Relaxed structures from a DFT study of interstitial Mo at the Frank partial of interstitial type in Si (Fd-3m)

They can include metastable forms and reference structures, such as a clean host or a free molecule. Learned potentials proposed many of the starting structures, and made any amorphous part.

The host after the guest has left (Si624), relaxed in r2SCAN:
624
Lattice="20.0514 -20.3168 -0.0005 20.2121 20.3168 -0.0013 0 0 15.3992" pbc="T T T"
Si 25.363 -12.408 0.017
Si 25.381 -10.067 0.048
Si 18.671 -9.745 0.026
Si 14.137 -9.132 0.021
Si 20.919 -9.005 0.038
Si 29.972 4.377 0.048
Si 29.973 6.715 0.022
Si 18.81 9.019 0.033
Si 25.595 9.195 0.013
Si 21.058 9.769 0.017
Si 14.333 10.049 0.047
Si 14.34 12.393 0.009
Si 27.666 -9.55 0.087
Si 27.668 -7.174 0.095
Si 14.147 -6.747 0.052
Si 20.944 -6.654 0.069
Si 29.932 -6.611 0.094
Si 23.224 -5.974 0.079
Si 16.385 -5.886 0.068
Si 30.024 -4.234 0.137
Si 23.278 -3.597 0.107
Si 16.397 -3.51 0.112
Si 25.575 -2.902 0.119
Si 11.803 -2.805 0.123
Si 18.678 -2.734 0.113
Si 21.068 2.753 0.111
Si 27.974 2.874 0.135
Si 23.358 3.53 0.101
Si 16.467 3.601 0.128
Si 23.356 5.914 0.062
Si 16.511 5.976 0.089
Si 9.787 6.545 0.123
Si 18.79 6.667 0.07
Si 25.586 6.803 0.053
Si 12.053 7.125 0.107
Si 12.051 9.504 0.084
Si 25.613 -0.478 0.204
Si 18.718 -0.363 0.177
Si 20.992 0.381 0.173
Si 14.178 2.888 0.158
Si 9.763 4.152 0.173
Si 27.893 0.306 0.28
Si 14.177 0.47 0.272
Si 11.913 -0.295 0.426
Si 31.526 1.569 1.25
Si 8.278 -1.334 1.477
Si 5.988 -1.135 1.605
Si 33.651 -1.121 1.57
Si 33.754 1.156 1.642
Si 35.776 -1.931 1.742
Si 5.932 1.125 1.661
Si 22.056 18.346 1.74
Si 19.75 -19.151 1.778
Si 8.5 -3.625 1.849
Si 3.82 1.95 1.751
Si 37.826 1.987 1.772
Si 22.126 16.004 1.842
Si 19.904 19.154 1.757
Si 24.118 -16.069 1.878
Si 17.59 -15.987 1.872
Si 19.779 -15.2 1.877
Si 26.449 -13.264 1.941
Si 13.121 -13.141 1.897
Si 19.773 -12.868 1.913
Si 15.3 -12.191 1.91
Si 22.005 -12.146 1.925
Si 15.298 -9.841 1.94
Si 10.817 -9.533 1.919
Si 10.861 -7.163 1.905
Si 6.381 -4.755 1.851
Si 33.35 -4.751 1.894
Si 35.633 -4.239 1.874
Si 31.252 3.784 1.891
Si 6.364 4.729 1.901
Si 33.361 4.864 1.877
Si 22.208 9.031 1.946
Si 28.883 9.662 1.931
Si 24.434 9.894 1.936
Si 17.708 12.154 1.913
Si 24.435 12.252 1.897
Si 19.943 12.881 1.899
Si 13.264 13.245 1.939
Si 26.614 13.238 1.88
Si 19.933 15.213 1.857
Si 28.753 -10.463 2.015
Si 22.027 -9.81 1.959
Si 24.301 -9.19 1.974
Si 17.525 -9 1.953
Si 31.017 -7.525 2.007
Si 24.327 -6.826 2.001
Si 17.538 -6.642 1.987
Si 26.608 -6.217 2.014
Si 12.987 -6.013 1.981
Si 19.801 -5.875 1.997
Si 26.666 -3.809 2.034
Si 12.973 -3.582 2.038
Si 19.836 -3.513 2.03
Si 28.945 -3.164 2.043
Si 22.129 -2.788 2.034
Si 15.238 -2.731 2.044
Si 24.511 2.748 2.034
Si 19.908 3.53 2.034
Si 26.769 3.619 2.044
Si 19.935 5.894 1.999
Si 26.742 6.066 1.983
Si 13.122 6.191 2.034
Si 22.199 6.667 1.984
Si 15.402 6.819 2.011
Si 28.827 7.301 1.95
Si 8.703 7.477 2.033
Si 15.422 9.182 1.974
Si 17.696 9.817 1.955
Si 10.969 10.417 2.012
Si 22.168 -0.411 2.079
Si 24.45 0.347 2.103
Si 17.576 0.423 2.107
Si 17.616 2.798 2.054
Si 10.798 3.146 2.132
Si 13.081 3.788 2.074
Si 15.309 -0.339 2.168
Si 28.87 -0.711 2.28
Si 10.866 0.712 2.428
Si 30.907 0.169 3.069
Si 8.807 -0.066 3.34
Si 32.524 -1.533 3.547
Si 5.007 -1.923 3.554
Si 7.127 1.593 3.586
Si 34.672 1.96 3.601
Si 20.746 -18.346 3.713
Si 2.847 -1.162 3.66
Si 36.799 -1.139 3.665
Si 2.83 1.151 3.684
Si 36.814 1.175 3.682
Si 18.889 18.356 3.69
Si 20.842 -16.004 3.797
Si 23.057 -15.269 3.809
Si 16.488 -15.214 3.795
Si 23.089 -12.956 3.846
Si 16.45 -12.892 3.83
Si 18.662 -12.092 3.84
Si 11.967 -10.205 3.838
Si 7.569 -7.669 3.821
Si 9.71 -6.517 3.82
Si 5.176 -4.21 3.768
Si 9.725 -4.132 3.8
Si 32.258 -3.838 3.783
Si 7.446 3.873 3.823
Si 29.992 4.211 3.823
Si 34.534 4.253 3.788
Si 30.001 6.598 3.829
Si 32.14 7.752 3.82
Si 21.055 12.11 3.83
Si 23.267 12.919 3.82
Si 16.62 12.957 3.837
Si 23.223 15.242 3.776
Si 16.65 15.273 3.796
Si 18.861 16.011 3.781
Si 25.368 -12.403 3.867
Si 25.386 -10.06 3.896
Si 18.665 -9.752 3.874
Si 27.671 -9.538 3.933
Si 14.131 -9.147 3.868
Si 20.913 -9.01 3.886
Si 27.671 -7.156 3.935
Si 14.145 -6.758 3.9
Si 20.937 -6.66 3.917
Si 29.934 -6.572 3.932
Si 23.217 -5.978 3.927
Si 16.381 -5.892 3.916
Si 23.35 5.91 3.915
Si 16.513 5.976 3.94
Si 18.793 6.667 3.923
Si 25.582 6.79 3.907
Si 18.811 9.019 3.884
Si 25.592 9.187 3.867
Si 12.055 9.495 3.928
Si 21.06 9.768 3.871
Si 14.336 10.042 3.9
Si 27.737 10.291 3.853
Si 14.346 12.384 3.86
Si 29.953 -4.171 3.951
Si 23.266 -3.602 3.954
Si 16.394 -3.514 3.96
Si 25.555 -2.9 3.962
Si 11.803 -2.805 3.974
Si 18.675 -2.737 3.958
Si 18.727 -0.366 4.014
Si 21.007 0.375 3.995
Si 21.063 2.749 3.962
Si 27.937 2.829 3.967
Si 14.181 2.888 4.008
Si 23.344 3.527 3.953
Si 16.471 3.601 3.979
Si 9.761 4.149 4.022
Si 9.787 6.543 3.972
Si 12.054 7.119 3.954
Si 25.557 -0.476 4.059
Si 14.174 0.47 4.119
Si 27.821 0.294 4.153
Si 11.912 -0.295 4.274
Si 31.383 1.383 5.182
Si 8.274 -1.333 5.329
Si 5.983 -1.134 5.459
Si 33.695 -1.094 5.515
Si 5.929 1.126 5.522
Si 33.659 1.17 5.484
Si 19.722 -19.149 5.634
Si 35.805 -1.934 5.598
Si 3.814 1.949 5.618
Si 37.789 1.981 5.63
Si 22.05 18.35 5.598
Si 19.897 19.156 5.619
Si 24.118 -16.071 5.732
Si 17.569 -15.992 5.714
Si 19.763 -15.206 5.723
Si 13.097 -13.188 5.739
Si 6.378 -4.751 5.708
Si 33.332 -4.721 5.715
Si 35.625 -4.24 5.711
Si 8.498 -3.623 5.702
Si 31.217 3.659 5.708
Si 33.325 4.804 5.716
Si 26.61 13.242 5.74
Si 19.934 15.216 5.712
Si 22.125 16.009 5.695
Si 26.448 -13.265 5.791
Si 19.764 -12.874 5.76
Si 15.279 -12.219 5.756
Si 21.997 -12.152 5.773
Si 15.286 -9.863 5.788
Si 22.02 -9.817 5.807
Si 10.819 -9.555 5.761
Si 24.295 -9.198 5.822
Si 17.514 -9.014 5.801
Si 31.017 -7.533 5.832
Si 10.862 -7.178 5.751
Si 24.316 -6.836 5.847
Si 17.529 -6.654 5.836
Si 12.986 -6.021 5.828
Si 19.791 -5.885 5.844
Si 6.364 4.728 5.752
Si 26.747 6.041 5.832
Si 22.204 6.664 5.841
Si 28.857 7.231 5.767
Si 22.21 9.028 5.802
Si 15.423 9.179 5.826
Si 28.897 9.611 5.763
Si 17.696 9.816 5.807
Si 24.439 9.882 5.794
Si 10.971 10.411 5.848
Si 17.709 12.153 5.766
Si 24.436 12.245 5.753
Si 19.942 12.883 5.751
Si 13.259 13.262 5.771
Si 28.753 -10.464 5.859
Si 26.597 -6.229 5.86
Si 26.635 -3.824 5.877
Si 12.974 -3.588 5.887
Si 19.823 -3.522 5.878
Si 28.912 -3.185 5.904
Si 22.11 -2.797 5.879
Si 15.238 -2.734 5.893
Si 22.128 -0.419 5.926
Si 24.393 0.337 5.946
Si 17.573 0.421 5.944
Si 24.5 2.738 5.885
Si 17.619 2.797 5.907
Si 19.915 3.528 5.889
Si 26.762 3.595 5.891
Si 13.082 3.788 5.924
Si 19.938 5.892 5.852
Si 13.123 6.191 5.884
Si 15.403 6.817 5.862
Si 8.703 7.476 5.88
Si 15.308 -0.341 6.011
Si 10.8 3.146 5.981
Si 28.814 -0.739 6.156
Si 10.875 0.712 6.276
Si 30.84 0.108 7.061
Si 8.818 -0.067 7.186
Si 4.997 -1.916 7.409
Si 32.489 -1.569 7.44
Si 7.145 1.595 7.431
Si 2.835 -1.158 7.519
Si 36.782 -1.139 7.542
Si 2.798 1.154 7.544
Si 36.749 1.175 7.537
Si 34.589 1.946 7.47
Si 20.704 -18.35 7.579
Si 20.824 -16.009 7.647
Si 16.476 -15.224 7.642
Si 5.17 -4.202 7.62
Si 9.728 -4.138 7.646
Si 32.257 -3.875 7.639
Si 34.519 4.243 7.634
Si 23.219 15.246 7.628
Si 16.637 15.277 7.644
Si 18.85 16.015 7.629
Si 18.876 18.361 7.553
Si 23.044 -15.275 7.658
Si 23.079 -12.963 7.696
Si 16.44 -12.902 7.676
Si 25.36 -12.412 7.716
Si 18.652 -12.101 7.687
Si 11.968 -10.217 7.684
Si 25.377 -10.072 7.744
Si 18.656 -9.761 7.722
Si 14.129 -9.154 7.716
Si 20.904 -9.021 7.734
Si 14.143 -6.764 7.749
Si 9.712 -6.526 7.664
Si 7.45 3.876 7.673
Si 29.999 4.163 7.666
Si 30.014 6.563 7.673
Si 32.141 7.736 7.668
Si 18.809 9.019 7.736
Si 25.605 9.165 7.723
Si 21.057 9.77 7.721
Si 14.332 10.051 7.743
Si 27.756 10.257 7.692
Si 21.052 12.113 7.682
Si 14.34 12.397 7.702
Si 27.791 12.624 7.662
Si 23.263 12.923 7.669
Si 16.616 12.961 7.686
Si 27.664 -9.556 7.779
Si 27.661 -7.181 7.776
Si 20.925 -6.671 7.765
Si 29.934 -6.634 7.764
Si 23.202 -5.996 7.774
Si 16.379 -5.896 7.765
Si 29.96 -4.261 7.753
Si 23.239 -3.621 7.8
Si 16.392 -3.518 7.811
Si 25.522 -2.934 7.807
Si 11.805 -2.807 7.822
Si 18.671 -2.74 7.809
Si 20.963 0.376 7.831
Si 21.073 2.748 7.821
Si 27.936 2.786 7.82
Si 23.372 3.524 7.819
Si 16.469 3.598 7.828
Si 23.365 5.906 7.77
Si 16.512 5.973 7.79
Si 9.788 6.547 7.821
Si 18.791 6.667 7.772
Si 25.61 6.76 7.772
Si 12.054 7.124 7.803
Si 12.052 9.502 7.776
Si 25.485 -0.512 7.884
Si 18.699 -0.368 7.859
Si 14.179 2.887 7.858
Si 9.765 4.153 7.872
Si 27.725 0.239 7.991
Si 14.182 0.469 7.969
Si 11.918 -0.296 8.124
Si 31.289 1.343 9.118
Si 8.284 -1.335 9.173
Si 5.995 -1.133 9.303
Si 33.645 -1.103 9.415
Si 5.944 1.127 9.361
Si 33.578 1.16 9.375
Si 19.658 -19.147 9.499
Si 6.382 -4.755 9.549
Si 8.502 -3.626 9.547
Si 35.767 -1.93 9.471
Si 3.832 1.951 9.45
Si 37.701 1.971 9.508
Si 22.115 16.011 9.545
Si 22.032 18.354 9.455
Si 19.872 19.158 9.487
Si 24.119 -16.068 9.578
Si 17.547 -16.001 9.568
Si 19.746 -15.215 9.574
Si 26.448 -13.265 9.64
Si 13.097 -13.191 9.591
Si 19.75 -12.884 9.61
Si 15.279 -12.222 9.605
Si 21.985 -12.164 9.623
Si 15.285 -9.865 9.638
Si 10.823 -9.557 9.608
Si 10.863 -7.18 9.597
Si 33.331 -4.737 9.575
Si 35.619 -4.241 9.566
Si 31.214 3.649 9.58
Si 6.364 4.729 9.601
Si 33.325 4.796 9.567
Si 28.889 7.205 9.627
Si 22.209 9.028 9.647
Si 28.907 9.593 9.613
Si 24.437 9.888 9.632
Si 17.702 12.158 9.619
Si 24.436 12.248 9.594
Si 19.936 12.888 9.601
Si 26.614 13.238 9.575
Si 13.257 13.25 9.626
Si 19.922 15.221 9.563
Si 28.751 -10.464 9.711
Si 22.007 -9.831 9.656
Si 24.28 -9.22 9.673
Si 17.513 -9.016 9.651
Si 31.015 -7.537 9.693
Si 24.295 -6.864 9.695
Si 17.527 -6.656 9.686
Si 26.574 -6.283 9.707
Si 12.987 -6.021 9.676
Si 19.79 -5.889 9.695
Si 26.609 -3.897 9.701
Si 12.974 -3.588 9.736
Si 19.82 -3.526 9.733
Si 28.899 -3.362 9.685
Si 22.109 -2.799 9.73
Si 15.238 -2.734 9.743
Si 24.298 0.347 9.728
Si 19.907 3.527 9.736
Si 19.937 5.891 9.7
Si 26.784 6 9.708
Si 13.121 6.194 9.733
Si 22.202 6.664 9.685
Si 15.401 6.82 9.709
Si 8.702 7.477 9.731
Si 15.419 9.184 9.672
Si 17.692 9.82 9.656
Si 10.969 10.409 9.703
Si 22.064 -0.421 9.757
Si 17.579 0.421 9.805
Si 24.542 2.738 9.761
Si 17.615 2.796 9.756
Si 10.8 3.147 9.831
Si 26.872 3.523 9.807
Si 13.082 3.789 9.773
Si 28.696 -0.992 9.857
Si 15.311 -0.34 9.868
Si 10.875 0.712 10.125
Si 30.631 -0.096 10.816
Si 8.818 -0.068 11.036
Si 5.013 -1.922 11.249
Si 32.43 -1.566 11.348
Si 7.144 1.594 11.281
Si 20.741 -18.347 11.391
Si 2.855 -1.16 11.356
Si 36.722 -1.137 11.425
Si 2.827 1.151 11.37
Si 36.634 1.179 11.426
Si 34.431 1.938 11.407
Si 18.833 18.368 11.416
Si 20.831 -16.006 11.49
Si 23.048 -15.272 11.506
Si 16.459 -15.231 11.499
Si 23.082 -12.96 11.544
Si 16.432 -12.904 11.532
Si 18.647 -12.102 11.539
Si 11.982 -10.185 11.536
Si 9.713 -6.523 11.511
Si 5.175 -4.209 11.463
Si 9.729 -4.136 11.494
Si 32.262 -3.883 11.5
Si 7.449 3.875 11.522
Si 34.49 4.243 11.508
Si 32.184 7.781 11.53
Si 27.751 10.271 11.525
Si 21.053 12.111 11.527
Si 27.789 12.633 11.501
Si 23.265 12.922 11.513
Si 16.61 12.965 11.54
Si 23.22 15.244 11.471
Si 16.628 15.283 11.504
Si 18.84 16.02 11.483
Si 25.362 -12.411 11.566
Si 25.378 -10.071 11.597
Si 18.657 -9.759 11.574
Si 27.664 -9.554 11.634
Si 14.142 -9.137 11.567
Si 20.908 -9.019 11.586
Si 27.662 -7.178 11.638
Si 14.149 -6.751 11.599
Si 20.928 -6.665 11.618
Si 29.934 -6.627 11.631
Si 23.214 -5.997 11.628
Si 16.385 -5.889 11.616
Si 29.963 -4.249 11.628
Si 30.157 4.267 11.602
Si 23.359 5.909 11.612
Si 16.51 5.976 11.639
Si 30.077 6.631 11.557
Si 18.79 6.667 11.62
Si 25.597 6.781 11.598
Si 18.809 9.019 11.583
Si 25.6 9.18 11.557
Si 12.051 9.501 11.63
Si 21.057 9.769 11.567
Si 14.331 10.047 11.594
Si 14.337 12.391 11.558
Si 23.243 -3.617 11.659
Si 16.395 -3.512 11.661
Si 25.574 -2.979 11.665
Si 11.805 -2.806 11.671
Si 18.674 -2.736 11.663
Si 25.22 -0.507 11.703
Si 18.718 -0.365 11.724
Si 20.992 0.379 11.712
Si 21.064 2.75 11.664
Si 14.178 2.889 11.708
Si 23.352 3.525 11.657
Si 16.467 3.601 11.678
Si 9.764 4.152 11.721
Si 9.787 6.546 11.672
Si 12.053 7.123 11.654
Si 27.446 -0.703 11.818
Si 14.18 0.471 11.821
Si 28.191 2.929 11.816
Si 11.916 -0.295 11.975
Si 29.687 0.987 12.64
Si 8.283 -1.335 13.024
Si 5.994 -1.135 13.152
Si 5.938 1.125 13.21
Si 19.723 -19.149 13.303
Si 35.65 -1.904 13.338
Si 3.826 1.95 13.297
Si 37.789 1.981 13.291
Si 22.057 18.347 13.288
Si 19.906 19.156 13.31
Si 24.118 -16.07 13.427
Si 17.566 -15.994 13.412
Si 19.76 -15.205 13.419
Si 10.862 -7.168 13.448
Si 6.382 -4.757 13.397
Si 33.324 -4.741 13.448
Si 35.605 -4.224 13.421
Si 8.502 -3.626 13.396
Si 33.474 -1.128 13.399
Si 33.502 1.136 13.38
Si 24.437 12.249 13.44
Si 19.939 12.884 13.447
Si 26.616 13.235 13.423
Si 19.927 15.216 13.405
Si 22.122 16.006 13.39
Si 26.448 -13.266 13.491
Si 13.132 -13.106 13.471
Si 19.762 -12.873 13.458
Si 15.309 -12.178 13.469
Si 21.997 -12.151 13.472
Si 15.302 -9.831 13.493
Si 22.021 -9.816 13.508
Si 10.823 -9.541 13.458
Si 24.297 -9.199 13.524
Si 17.528 -8.996 13.504
Si 17.538 -6.64 13.538
Si 12.988 -6.015 13.527
Si 19.8 -5.876 13.549
Si 6.364 4.728 13.45
Si 33.409 4.909 13.474
Si 19.936 5.893 13.548
Si 26.751 6.07 13.534
Si 22.201 6.666 13.532
Si 28.861 7.266 13.461
Si 22.21 9.03 13.494
Si 15.419 9.183 13.524
Si 28.895 9.636 13.453
Si 17.693 9.818 13.504
Si 24.437 9.889 13.478
Si 17.705 12.155 13.465
Si 13.254 13.251 13.48
Si 28.751 -10.465 13.565
Si 31.012 -7.534 13.557
Si 24.323 -6.835 13.552
Si 26.608 -6.24 13.571
Si 26.69 -3.835 13.608
Si 12.974 -3.584 13.587
Si 19.832 -3.514 13.581
Si 29.006 -3.28 13.616
Si 22.123 -2.787 13.595
Si 15.238 -2.731 13.594
Si 17.614 2.798 13.605
Si 24.529 2.755 13.577
Si 19.907 3.529 13.586
Si 26.806 3.634 13.612
Si 13.08 3.79 13.624
Si 31.308 3.875 13.602
Si 13.121 6.194 13.585
Si 15.401 6.82 13.56
Si 8.702 7.476 13.582
Si 10.968 10.411 13.557
Si 28.716 -0.875 13.75
Si 22.122 -0.408 13.655
Si 15.311 -0.339 13.718
Si 17.579 0.423 13.659
Si 24.384 0.355 13.717
Si 10.799 3.147 13.681
Si 10.872 0.713 13.976
Si 31.377 1.629 14.189
Si 8.814 -0.068 14.887
Si 5.011 -1.923 15.099
Si 7.138 1.593 15.131
Si 20.734 -18.346 15.24
Si 2.852 -1.161 15.205
Si 36.791 -1.151 15.217
Si 2.821 1.152 15.221
Si 36.859 1.164 15.229
Si 34.736 1.965 15.156
Si 18.884 18.351 15.232
Si 20.833 -16.005 15.339
Si 5.177 -4.21 15.313
Si 9.726 -4.134 15.346
Si 32.11 -1.527 15.254
Si 23.223 15.242 15.32
Si 16.634 15.28 15.343
Si 18.852 16.008 15.327
Si 23.05 -15.271 15.354
Si 16.515 -15.204 15.357
Si 23.084 -12.959 15.394
Si 16.463 -12.882 15.385
Si 18.671 -12.085 15.391
Si 11.969 -10.175 15.394
Si 7.575 -7.678 15.358
Si 9.712 -6.52 15.364
Si 32.317 -3.846 15.383
Si 7.448 3.874 15.372
Si 34.574 4.257 15.365
Si 32.144 7.793 15.389
Si 27.749 10.278 15.385
Si 21.055 12.111 15.376
Si 23.267 12.92 15.363
Si 16.615 12.963 15.385
